Relaxed structures from a DFT study of NO adsorbed on Ru(0001) precovered with 1.3 PhEt per nm²

They can include metastable forms and reference structures, such as a clean host or a free molecule. Learned potentials proposed many of the starting structures, and made any amorphous part.

A slab (C16H20NORu100), relaxed in rev-vdW-DF2 with the first 50 atoms held:
138
Lattice="13.5531 0 0 -6.7765 11.7373 0 0 0 25" pbc="T T F"
Ru 0 1.565 6
Ru 2.711 1.565 6
Ru 5.421 1.565 6
Ru 8.132 1.565 6
Ru 10.842 1.565 6
Ru -1.355 3.912 6
Ru 1.355 3.912 6
Ru 4.066 3.912 6
Ru 6.777 3.912 6
Ru 9.487 3.912 6
Ru -2.711 6.26 6
Ru 0 6.26 6
Ru 2.711 6.26 6
Ru 5.421 6.26 6
Ru 8.132 6.26 6
Ru -4.066 8.607 6
Ru -1.355 8.607 6
Ru 1.355 8.607 6
Ru 4.066 8.607 6
Ru 6.776 8.607 6
Ru -5.421 10.955 6
Ru -2.711 10.955 6
Ru 0 10.955 6
Ru 2.711 10.955 6
Ru 5.421 10.955 6
Ru 1.355 0.782 8.138
Ru 4.066 0.782 8.138
Ru 6.777 0.782 8.138
Ru 9.487 0.782 8.138
Ru 12.198 0.782 8.138
Ru 0 3.13 8.138
Ru 2.711 3.13 8.138
Ru 5.421 3.13 8.138
Ru 8.132 3.13 8.138
Ru 10.843 3.13 8.138
Ru -1.355 5.477 8.138
Ru 1.355 5.477 8.138
Ru 4.066 5.477 8.138
Ru 6.777 5.477 8.138
Ru 9.487 5.477 8.138
Ru -2.711 7.825 8.138
Ru 0 7.825 8.138
Ru 2.711 7.825 8.138
Ru 5.421 7.825 8.138
Ru 8.132 7.825 8.138
Ru -4.066 10.172 8.138
Ru -1.355 10.172 8.138
Ru 1.355 10.172 8.138
Ru 4.066 10.172 8.138
Ru 6.777 10.172 8.138
Ru -0.003 1.566 10.247
Ru -1.351 8.606 10.243
Ru 2.715 1.572 10.268
Ru 5.427 1.572 10.277
Ru 8.123 1.575 10.286
Ru 10.847 1.568 10.275
Ru -1.353 3.907 10.287
Ru 1.36 3.916 10.277
Ru 4.08 3.913 10.293
Ru 6.777 3.917 10.253
Ru 9.478 3.91 10.293
Ru -2.698 6.265 10.273
Ru 0 6.268 10.268
Ru 2.705 6.265 10.266
Ru 5.429 6.253 10.279
Ru 8.122 6.253 10.271
Ru -4.065 8.616 10.271
Ru 1.349 8.608 10.277
Ru 4.069 8.613 10.279
Ru 6.775 8.606 10.278
Ru 0.001 10.944 10.269
Ru -5.428 10.956 10.288
Ru -2.717 10.957 10.257
Ru 2.713 10.954 10.275
Ru 5.424 10.961 10.281
Ru 4.102 0.809 12.319
Ru 6.775 0.756 12.324
Ru 9.445 0.778 12.334
Ru 2.768 3.149 12.346
Ru 10.793 3.159 12.346
Ru -1.367 5.461 12.343
Ru 1.399 5.479 12.326
Ru 4.025 5.502 12.33
Ru 9.507 5.475 12.319
Ru 2.756 7.807 12.334
Ru 5.434 7.82 12.337
Ru 8.097 7.814 12.326
Ru 4.041 10.144 12.332
Ru -4.076 10.166 12.33
Ru 1.392 10.194 12.338
Ru 1.393 0.771 12.36
Ru 12.148 0.764 12.434
Ru 5.377 3.097 12.431
Ru 8.182 3.1 12.422
Ru 0.008 3.154 12.365
Ru 6.778 5.528 12.431
Ru -2.743 7.81 12.362
Ru 0.052 7.808 12.441
Ru 6.786 10.12 12.358
Ru -1.358 10.198 12.363
N 6.78 3.911 13.657
C 13.529 0.029 14.392
C -1.335 7.064 14.397
C 1.221 0.766 14.497
C 12.238 2.116 14.474
C 1.17 2.202 14.477
C -0.09 2.897 14.508
C -2.584 7.794 14.502
C -2.537 9.23 14.474
C -0.052 9.154 14.472
C -1.278 9.933 14.502
C 12.242 0.677 14.585
C -0.048 7.715 14.589
H 9.373 0.91 14.652
H -1.381 5.994 14.673
H 2.8 8.006 14.675
H 6.794 10.695 14.666
H 11.317 2.643 14.761
H 2.073 2.753 14.774
H 0.868 9.687 14.754
H -3.441 9.775 14.776
H 2.096 0.274 14.929
O 6.798 3.892 14.894
H 1.207 5.993 14.868
H -3.46 7.291 14.919
H 4.247 10.67 14.881
H -1.241 10.932 14.944
H -0.125 3.89 14.962
C 1.005 6.959 15.383
C 4.418 11.65 15.379
C 9.866 0.616 15.605
C 2.32 7.683 15.624
H 3.041 7.022 16.126
H 2.384 11.691 16.127
H 9.973 1.535 16.202
H 2.188 8.584 16.243
H 0.558 6.694 16.362
H 4.864 11.409 16.364

A slab (C16H20NORu100), relaxed in rev-vdW-DF2 with the first 50 atoms held:
138
Lattice="13.5531 0 0 -6.7765 11.7373 0 0 0 25" pbc="T T F"
Ru 0 1.565 6
Ru 2.711 1.565 6
Ru 5.421 1.565 6
Ru 8.132 1.565 6
Ru 10.842 1.565 6
Ru -1.355 3.912 6
Ru 1.355 3.912 6
Ru 4.066 3.912 6
Ru 6.777 3.912 6
Ru 9.487 3.912 6
Ru -2.711 6.26 6
Ru 0 6.26 6
Ru 2.711 6.26 6
Ru 5.421 6.26 6
Ru 8.132 6.26 6
Ru -4.066 8.607 6
Ru -1.355 8.607 6
Ru 1.355 8.607 6
Ru 4.066 8.607 6
Ru 6.776 8.607 6
Ru -5.421 10.955 6
Ru -2.711 10.955 6
Ru 0 10.955 6
Ru 2.711 10.955 6
Ru 5.421 10.955 6
Ru 1.355 0.782 8.138
Ru 4.066 0.782 8.138
Ru 6.777 0.782 8.138
Ru 9.487 0.782 8.138
Ru 12.198 0.782 8.138
Ru 0 3.13 8.138
Ru 2.711 3.13 8.138
Ru 5.421 3.13 8.138
Ru 8.132 3.13 8.138
Ru 10.843 3.13 8.138
Ru -1.355 5.477 8.138
Ru 1.355 5.477 8.138
Ru 4.066 5.477 8.138
Ru 6.777 5.477 8.138
Ru 9.487 5.477 8.138
Ru -2.711 7.825 8.138
Ru 0 7.825 8.138
Ru 2.711 7.825 8.138
Ru 5.421 7.825 8.138
Ru 8.132 7.825 8.138
Ru -4.066 10.172 8.138
Ru -1.355 10.172 8.138
Ru 1.355 10.172 8.138
Ru 4.066 10.172 8.138
Ru 6.777 10.172 8.138
Ru -2.709 6.248 10.238
Ru 6.769 8.608 10.236
Ru 0 10.959 10.244
Ru 0.003 1.565 10.262
Ru 2.711 1.568 10.285
Ru 5.423 1.563 10.28
Ru 8.134 1.559 10.278
Ru 10.845 1.555 10.284
Ru -1.35 3.92 10.275
Ru 1.356 3.91 10.268
Ru 4.066 3.916 10.282
Ru 6.777 3.909 10.273
Ru 9.487 3.92 10.28
Ru -0.009 6.246 10.296
Ru 2.717 6.257 10.264
Ru 5.425 6.262 10.273
Ru 8.136 6.254 10.291
Ru -4.061 8.607 10.283
Ru -1.354 8.601 10.292
Ru 1.354 8.602 10.279
Ru 4.069 8.61 10.265
Ru -5.417 10.954 10.274
Ru -2.708 10.959 10.283
Ru 2.709 10.958 10.282
Ru 5.419 10.952 10.276
Ru 1.364 0.816 12.329
Ru 12.199 0.819 12.326
Ru 0 3.136 12.342
Ru 2.717 3.131 12.339
Ru 10.843 3.078 12.331
Ru 5.406 3.169 12.334
Ru 8.159 3.178 12.331
Ru 6.777 5.427 12.347
Ru 1.356 5.471 12.34
Ru 4.037 5.454 12.332
Ru 0.054 7.805 12.338
Ru 2.706 7.784 12.317
Ru 8.114 7.833 12.347
Ru -4.072 10.205 12.333
Ru 4.067 10.186 12.343
Ru 4.019 0.81 12.355
Ru 6.783 0.83 12.407
Ru 9.533 0.806 12.35
Ru -1.268 5.425 12.422
Ru 9.443 5.433 12.412
Ru 5.382 7.795 12.409
Ru -2.708 7.868 12.382
Ru -1.374 10.167 12.363
Ru 1.383 10.153 12.364
Ru 6.779 10.211 12.373
N -2.679 6.228 13.579
C 5.503 0.006 14.422
C 7.966 0.003 14.45
C 5.415 9.358 14.417
C 6.736 0.76 14.548
O -2.63 7.144 14.503
C 6.63 7.216 14.453
C 7.901 7.907 14.489
C 7.892 9.35 14.474
C -0.05 9.586 14.467
C 6.661 10.088 14.521
C -1.298 10.298 14.507
C 1.207 10.293 14.508
C 5.368 7.91 14.55
H 4.575 0.537 14.701
H 8.89 0.526 14.743
H 6.634 6.152 14.741
H 4.501 9.91 14.701
H -0.061 8.526 14.76
H -4.74 9.871 14.771
H 8.774 7.397 14.904
H 3.258 7.692 14.911
H -2.175 9.796 14.921
H 6.652 11.101 14.93
H 5.855 2.674 14.959
H 7.624 2.659 15.018
H 4.177 6.193 15.037
H 2.07 9.798 14.962
C 6.725 2.074 15.295
C 4.215 7.27 15.287
C 6.669 1.878 16.816
C 4.313 7.46 16.806
H 5.763 1.327 17.11
H 4.317 8.528 17.073
H 7.542 1.309 17.172
H 5.239 7.013 17.198
H 6.661 2.848 17.334
H 3.462 6.984 17.314

A slab (C16H20NORu100), relaxed in rev-vdW-DF2 with the first 50 atoms held:
138
Lattice="13.5531 0 0 -6.7765 11.7373 0 0 0 25" pbc="T T F"
Ru 0 1.565 6
Ru 2.711 1.565 6
Ru 5.421 1.565 6
Ru 8.132 1.565 6
Ru 10.842 1.565 6
Ru -1.355 3.912 6
Ru 1.355 3.912 6
Ru 4.066 3.912 6
Ru 6.777 3.912 6
Ru 9.487 3.912 6
Ru -2.711 6.26 6
Ru 0 6.26 6
Ru 2.711 6.26 6
Ru 5.421 6.26 6
Ru 8.132 6.26 6
Ru -4.066 8.607 6
Ru -1.355 8.607 6
Ru 1.355 8.607 6
Ru 4.066 8.607 6
Ru 6.776 8.607 6
Ru -5.421 10.955 6
Ru -2.711 10.955 6
Ru 0 10.955 6
Ru 2.711 10.955 6
Ru 5.421 10.955 6
Ru 1.355 0.782 8.138
Ru 4.066 0.782 8.138
Ru 6.777 0.782 8.138
Ru 9.487 0.782 8.138
Ru 12.198 0.782 8.138
Ru 0 3.13 8.138
Ru 2.711 3.13 8.138
Ru 5.421 3.13 8.138
Ru 8.132 3.13 8.138
Ru 10.843 3.13 8.138
Ru -1.355 5.477 8.138
Ru 1.355 5.477 8.138
Ru 4.066 5.477 8.138
Ru 6.777 5.477 8.138
Ru 9.487 5.477 8.138
Ru -2.711 7.825 8.138
Ru 0 7.825 8.138
Ru 2.711 7.825 8.138
Ru 5.421 7.825 8.138
Ru 8.132 7.825 8.138
Ru -4.066 10.172 8.138
Ru -1.355 10.172 8.138
Ru 1.355 10.172 8.138
Ru 4.066 10.172 8.138
Ru 6.777 10.172 8.138
Ru -2.709 6.248 10.238
Ru 6.769 8.608 10.236
Ru 0 10.959 10.244
Ru 0.003 1.565 10.262
Ru 2.711 1.568 10.285
Ru 5.423 1.563 10.28
Ru 8.134 1.559 10.279
Ru 10.845 1.555 10.284
Ru -1.35 3.92 10.275
Ru 1.356 3.91 10.268
Ru 4.066 3.916 10.282
Ru 6.777 3.909 10.273
Ru 9.487 3.92 10.28
Ru -0.009 6.246 10.296
Ru 2.717 6.257 10.264
Ru 5.425 6.262 10.273
Ru 8.136 6.254 10.29
Ru -4.061 8.607 10.283
Ru -1.354 8.6 10.292
Ru 1.354 8.602 10.279
Ru 4.069 8.61 10.265
Ru -5.416 10.954 10.274
Ru -2.708 10.959 10.283
Ru 2.709 10.958 10.282
Ru 5.42 10.952 10.276
Ru 1.365 0.816 12.329
Ru 12.199 0.819 12.326
Ru 0 3.136 12.342
Ru 2.717 3.131 12.339
Ru 10.842 3.078 12.332
Ru 5.406 3.17 12.333
Ru 8.158 3.178 12.331
Ru 6.778 5.427 12.347
Ru 1.356 5.471 12.34
Ru 4.038 5.454 12.332
Ru 0.053 7.805 12.338
Ru 2.705 7.785 12.316
Ru 8.114 7.833 12.346
Ru -4.071 10.205 12.333
Ru 4.068 10.185 12.343
Ru 4.02 0.81 12.355
Ru 6.782 0.83 12.406
Ru 9.534 0.805 12.35
Ru -1.269 5.426 12.422
Ru 9.443 5.433 12.413
Ru 5.382 7.795 12.41
Ru -2.709 7.868 12.382
Ru -1.373 10.167 12.364
Ru 1.383 10.153 12.364
Ru 6.779 10.211 12.373
N -2.68 6.228 13.579
C 5.509 0.013 14.425
C 5.408 9.355 14.417
C 1.195 11.727 14.448
C 6.748 0.757 14.548
O -2.631 7.144 14.503
C 6.629 7.217 14.454
C 7.899 7.913 14.488
C 7.885 9.356 14.475
C -0.061 9.583 14.467
C 6.652 10.09 14.522
C -1.303 10.305 14.508
C 1.203 10.28 14.508
C 5.365 7.908 14.552
H 8.9 0.506 14.74
H 4.586 0.55 14.705
H 6.637 6.154 14.742
H 4.493 9.905 14.701
H -0.081 8.523 14.759
H -4.749 9.88 14.772
H 8.773 7.405 14.904
H 3.256 7.683 14.909
H -2.184 9.81 14.921
H 6.639 11.103 14.93
H 5.88 2.675 14.971
H 7.65 2.651 15.008
H 4.179 6.187 15.038
H 2.06 9.779 14.962
C 6.752 2.071 15.296
C 4.213 7.265 15.287
C 6.715 1.871 16.817
C 4.309 7.457 16.806
H 5.811 1.324 17.122
H 4.309 8.525 17.072
H 7.59 1.299 17.16
H 5.236 7.013 17.2
H 6.718 2.841 17.337
H 3.458 6.979 17.313

A slab (C16H20NORu100), relaxed in rev-vdW-DF2 with the first 50 atoms held:
138
Lattice="13.5531 0 0 -6.7765 11.7373 0 0 0 25" pbc="T T F"
Ru 0 1.565 6
Ru 2.711 1.565 6
Ru 5.421 1.565 6
Ru 8.132 1.565 6
Ru 10.842 1.565 6
Ru -1.355 3.912 6
Ru 1.355 3.912 6
Ru 4.066 3.912 6
Ru 6.777 3.912 6
Ru 9.487 3.912 6
Ru -2.711 6.26 6
Ru 0 6.26 6
Ru 2.711 6.26 6
Ru 5.421 6.26 6
Ru 8.132 6.26 6
Ru -4.066 8.607 6
Ru -1.355 8.607 6
Ru 1.355 8.607 6
Ru 4.066 8.607 6
Ru 6.776 8.607 6
Ru -5.421 10.955 6
Ru -2.711 10.955 6
Ru 0 10.955 6
Ru 2.711 10.955 6
Ru 5.421 10.955 6
Ru 1.355 0.782 8.138
Ru 4.066 0.782 8.138
Ru 6.777 0.782 8.138
Ru 9.487 0.782 8.138
Ru 12.198 0.782 8.138
Ru 0 3.13 8.138
Ru 2.711 3.13 8.138
Ru 5.421 3.13 8.138
Ru 8.132 3.13 8.138
Ru 10.843 3.13 8.138
Ru -1.355 5.477 8.138
Ru 1.355 5.477 8.138
Ru 4.066 5.477 8.138
Ru 6.777 5.477 8.138
Ru 9.487 5.477 8.138
Ru -2.711 7.825 8.138
Ru 0 7.825 8.138
Ru 2.711 7.825 8.138
Ru 5.421 7.825 8.138
Ru 8.132 7.825 8.138
Ru -4.066 10.172 8.138
Ru -1.355 10.172 8.138
Ru 1.355 10.172 8.138
Ru 4.066 10.172 8.138
Ru 6.777 10.172 8.138
Ru 6.776 8.608 10.242
Ru -0.001 10.956 10.248
Ru 0 1.565 10.261
Ru 2.709 1.568 10.287
Ru 5.422 1.561 10.275
Ru 8.135 1.569 10.283
Ru 10.842 1.575 10.299
Ru -1.358 3.908 10.279
Ru 1.356 3.909 10.272
Ru 4.063 3.911 10.281
Ru 6.784 3.913 10.284
Ru 9.489 3.913 10.267
Ru -2.716 6.254 10.272
Ru 0.007 6.258 10.277
Ru 2.713 6.26 10.266
Ru 5.422 6.263 10.271
Ru 8.132 6.258 10.282
Ru -4.061 8.61 10.252
Ru -1.347 8.605 10.274
Ru 1.355 8.599 10.274
Ru 4.066 8.604 10.266
Ru 5.423 10.949 10.276
Ru -5.418 10.951 10.274
Ru -2.706 10.96 10.291
Ru 2.708 10.951 10.284
Ru 1.362 0.81 12.33
Ru 9.527 0.75 12.341
Ru 12.189 0.819 12.332
Ru -0.002 3.12 12.341
Ru 2.713 3.131 12.34
Ru 5.42 3.164 12.336
Ru 4.036 5.446 12.328
Ru -1.31 5.504 12.334
Ru 1.354 5.47 12.338
Ru 6.722 5.466 12.34
Ru -2.701 7.779 12.318
Ru 0.003 7.77 12.344
Ru 2.699 7.787 12.321
Ru -4.064 10.176 12.33
Ru 4.067 10.189 12.339
Ru 4.014 0.799 12.356
Ru 6.794 0.834 12.421
Ru 8.104 3.143 12.398
Ru 10.898 3.106 12.428
Ru 9.518 5.517 12.407
Ru 5.386 7.791 12.413
Ru 8.171 7.809 12.372
Ru -1.381 10.151 12.367
Ru 1.377 10.152 12.372
Ru 6.776 10.2 12.365
N 9.496 3.929 13.654
C 6.633 7.137 14.443
C 5.473 9.309 14.428
C -1.34 11.66 14.417
C 7.89 0.134 14.476
C 7.922 7.8 14.514
C 7.952 9.239 14.481
C 0.064 9.616 14.482
C 6.736 10.013 14.509
C -1.246 10.219 14.507
C 1.252 10.424 14.516
C 6.601 0.777 14.569
C 5.388 7.866 14.554
H 4.467 0.374 14.69
H 6.611 6.071 14.73
H 4.576 9.883 14.717
H 8.762 0.73 14.786
H 0.147 8.563 14.779
H -4.674 9.743 14.784
H 5.558 2.619 14.929
O 9.464 3.951 14.897
H 3.276 7.71 14.921
H -2.075 9.653 14.939
H 6.754 11.018 14.937
H 4.145 6.177 15.013
H 8.761 7.254 14.952
H 2.156 10.006 14.966
H 7.319 2.725 15.127
C 6.447 2.079 15.319
C 4.219 7.248 15.284
C 6.295 1.856 16.83
C 4.332 7.404 16.806
H 5.411 1.24 17.058
H 4.371 8.465 17.095
H 7.18 1.346 17.241
H 5.245 6.918 17.182
H 3.469 6.944 17.309
H 6.185 2.817 17.353
